Relaxed structures from a DFT study of H2O adsorbed on Ru(10-15)

They can include metastable forms and reference structures, such as a clean host or a free molecule. Learned potentials proposed many of the starting structures, and made any amorphous part.

A slab (H2ORu80), relaxed in rev-vdW-DF2 with the first 40 atoms held:
83
Lattice="12.5651 0 0 -1.1695 10.7792 0 0 0 22.5" pbc="T T F"
Ru 6.883 0.747 6
Ru 6.591 3.442 6
Ru 6.299 6.136 6
Ru 6.006 8.831 6
Ru 0.308 0.034 6.134
Ru 0.016 2.728 6.134
Ru -0.276 5.423 6.134
Ru -0.569 8.118 6.134
Ru 4.544 1.856 6.804
Ru 4.252 4.551 6.804
Ru 3.96 7.246 6.804
Ru 3.667 9.941 6.804
Ru 10.535 1.143 6.937
Ru 10.242 3.838 6.937
Ru 9.95 6.533 6.937
Ru 9.657 9.227 6.937
Ru 2.498 0.271 7.607
Ru 2.205 2.966 7.607
Ru 1.913 5.661 7.607
Ru 1.621 8.355 7.607
Ru 8.196 2.252 7.741
Ru 7.903 4.947 7.741
Ru 7.611 7.642 7.741
Ru 7.318 10.337 7.741
Ru 0.159 1.381 8.411
Ru -0.134 4.075 8.411
Ru -0.426 6.77 8.411
Ru -0.718 9.465 8.411
Ru 6.149 0.667 8.544
Ru 5.857 3.362 8.544
Ru 5.564 6.057 8.544
Ru 5.272 8.752 8.544
Ru 10.385 2.49 9.214
Ru 10.092 5.185 9.214
Ru 9.8 7.88 9.214
Ru 9.508 10.574 9.214
Ru 3.81 1.777 9.348
Ru 3.518 4.471 9.348
Ru 3.225 7.166 9.348
Ru 2.933 9.861 9.348
Ru 8.35 0.906 10.006
Ru 8.053 3.601 10.014
Ru 7.761 6.295 10.013
Ru 7.473 8.991 10.006
Ru 1.767 0.191 10.113
Ru 1.475 2.883 10.11
Ru 1.183 5.584 10.11
Ru 0.889 8.276 10.113
Ru 6 2.016 10.794
Ru 5.697 4.709 10.804
Ru 5.415 7.403 10.794
Ru 5.125 10.1 10.793
Ru 11.967 1.299 10.936
Ru 11.67 3.994 10.934
Ru 11.381 6.688 10.937
Ru 11.09 9.382 10.936
Ru 3.924 0.424 11.648
Ru 3.636 3.122 11.642
Ru 3.345 5.815 11.643
Ru 3.046 8.511 11.648
Ru 9.631 2.405 11.739
Ru 9.329 5.103 11.742
Ru 9.047 7.802 11.74
Ru 8.752 10.493 11.743
Ru 1.581 1.535 12.324
Ru 1.27 4.228 12.313
Ru 0.995 6.92 12.324
Ru 0.701 9.619 12.322
Ru 7.553 0.824 12.466
Ru 7.244 3.519 12.474
Ru 6.953 6.203 12.474
Ru 6.676 8.903 12.466
Ru 11.891 2.656 13.083
Ru 11.598 5.346 13.084
Ru 11.305 8.043 13.082
Ru 11.011 10.739 13.082
Ru 5.331 1.914 13.227
Ru 4.74 7.36 13.226
Ru 4.447 10.026 13.227
Ru 5.027 4.635 13.279
H 3.024 3.662 14.706
H 2.887 5.2 14.717
O 3.518 4.479 14.949

A slab (H2ORu80), relaxed in rev-vdW-DF2 with the first 40 atoms held:
83
Lattice="12.5651 0 0 -1.1695 10.7792 0 0 0 22.5" pbc="T T F"
Ru 6.883 0.747 6
Ru 6.591 3.442 6
Ru 6.299 6.136 6
Ru 6.006 8.831 6
Ru 0.308 0.034 6.134
Ru 0.016 2.728 6.134
Ru -0.276 5.423 6.134
Ru -0.569 8.118 6.134
Ru 4.544 1.856 6.804
Ru 4.252 4.551 6.804
Ru 3.96 7.246 6.804
Ru 3.667 9.941 6.804
Ru 10.535 1.143 6.937
Ru 10.242 3.838 6.937
Ru 9.95 6.533 6.937
Ru 9.657 9.227 6.937
Ru 2.498 0.271 7.607
Ru 2.205 2.966 7.607
Ru 1.913 5.661 7.607
Ru 1.621 8.355 7.607
Ru 8.196 2.252 7.741
Ru 7.903 4.947 7.741
Ru 7.611 7.642 7.741
Ru 7.318 10.337 7.741
Ru 0.159 1.381 8.411
Ru -0.134 4.075 8.411
Ru -0.426 6.77 8.411
Ru -0.718 9.465 8.411
Ru 6.149 0.667 8.544
Ru 5.857 3.362 8.544
Ru 5.564 6.057 8.544
Ru 5.272 8.752 8.544
Ru 10.385 2.49 9.214
Ru 10.092 5.185 9.214
Ru 9.8 7.88 9.214
Ru 9.508 10.574 9.214
Ru 3.81 1.777 9.348
Ru 3.518 4.471 9.348
Ru 3.225 7.166 9.348
Ru 2.933 9.861 9.348
Ru 8.344 0.91 10.009
Ru 8.056 3.6 10.008
Ru 7.763 6.296 10.008
Ru 7.468 8.986 10.009
Ru 1.767 0.191 10.112
Ru 1.476 2.883 10.114
Ru 1.185 5.581 10.111
Ru 0.89 8.277 10.114
Ru 6.002 2.015 10.794
Ru 5.708 4.71 10.797
Ru 5.417 7.405 10.795
Ru 5.122 10.1 10.796
Ru 11.973 1.289 10.945
Ru 11.675 3.998 10.933
Ru 11.383 6.684 10.933
Ru 11.094 9.394 10.945
Ru 3.926 0.425 11.65
Ru 3.637 3.124 11.646
Ru 3.345 5.815 11.648
Ru 3.052 8.51 11.645
Ru 9.628 2.409 11.743
Ru 9.336 5.103 11.742
Ru 9.044 7.797 11.744
Ru 8.75 10.492 11.709
Ru 1.571 1.53 12.329
Ru 1.293 4.226 12.319
Ru 0.999 6.927 12.319
Ru 0.695 9.619 12.328
Ru 7.551 0.819 12.473
Ru 7.26 3.515 12.47
Ru 6.967 6.211 12.47
Ru 6.673 8.907 12.472
Ru 11.895 2.676 13.077
Ru 11.603 5.349 13.083
Ru 11.315 8.023 13.077
Ru 11.012 10.738 13.125
Ru 5.323 1.943 13.229
Ru 5.031 4.636 13.232
Ru 4.739 7.329 13.231
Ru 4.449 10.026 13.231
H 10.125 0.495 14.665
H 9.162 9.745 14.711
O 9.633 10.592 14.882

A slab (H2ORu80), relaxed in rev-vdW-DF2 with the first 40 atoms held:
83
Lattice="12.5651 0 0 -1.1695 10.7792 0 0 0 22.5" pbc="T T F"
Ru 6.883 0.747 6
Ru 6.591 3.442 6
Ru 6.299 6.136 6
Ru 6.006 8.831 6
Ru 0.308 0.034 6.134
Ru 0.016 2.728 6.134
Ru -0.276 5.423 6.134
Ru -0.569 8.118 6.134
Ru 4.544 1.856 6.804
Ru 4.252 4.551 6.804
Ru 3.96 7.246 6.804
Ru 3.667 9.941 6.804
Ru 10.535 1.143 6.937
Ru 10.242 3.838 6.937
Ru 9.95 6.533 6.937
Ru 9.657 9.227 6.937
Ru 2.498 0.271 7.607
Ru 2.205 2.966 7.607
Ru 1.913 5.661 7.607
Ru 1.621 8.355 7.607
Ru 8.196 2.252 7.741
Ru 7.903 4.947 7.741
Ru 7.611 7.642 7.741
Ru 7.318 10.337 7.741
Ru 0.159 1.381 8.411
Ru -0.134 4.075 8.411
Ru -0.426 6.77 8.411
Ru -0.718 9.465 8.411
Ru 6.149 0.667 8.544
Ru 5.857 3.362 8.544
Ru 5.564 6.057 8.544
Ru 5.272 8.752 8.544
Ru 10.385 2.49 9.214
Ru 10.092 5.185 9.214
Ru 9.8 7.88 9.214
Ru 9.508 10.574 9.214
Ru 3.81 1.777 9.348
Ru 3.518 4.471 9.348
Ru 3.225 7.166 9.348
Ru 2.933 9.861 9.348
Ru 8.345 0.906 10.009
Ru 8.056 3.602 10.007
Ru 7.764 6.295 10.007
Ru 7.468 8.99 10.009
Ru 1.768 0.192 10.113
Ru 1.475 2.886 10.113
Ru 1.183 5.581 10.113
Ru 0.891 8.275 10.113
Ru 5.998 2.013 10.792
Ru 5.71 4.71 10.794
Ru 5.413 7.406 10.792
Ru 5.128 10.1 10.794
Ru 11.965 1.298 10.934
Ru 11.677 3.994 10.934
Ru 11.383 6.688 10.934
Ru 11.09 9.383 10.935
Ru 3.928 0.428 11.646
Ru 3.631 3.115 11.647
Ru 3.338 5.821 11.646
Ru 3.052 8.509 11.646
Ru 9.625 2.406 11.745
Ru 9.337 5.103 11.742
Ru 9.04 7.799 11.744
Ru 8.748 10.492 11.743
Ru 1.575 1.532 12.322
Ru 1.289 4.228 12.321
Ru 0.992 6.924 12.323
Ru 0.704 9.618 12.321
Ru 7.554 0.83 12.466
Ru 7.259 3.514 12.469
Ru 6.967 6.211 12.469
Ru 6.678 8.896 12.466
Ru 11.885 2.654 13.08
Ru 11.594 5.348 13.08
Ru 11.304 8.043 13.08
Ru 11.012 10.738 13.081
Ru 5.321 1.963 13.223
Ru 5.029 4.636 13.225
Ru 4.741 7.308 13.222
Ru 4.416 10.022 13.262
O 5.014 10.077 15.43
H 6.699 0.129 15.494
H 5.675 9.356 15.491
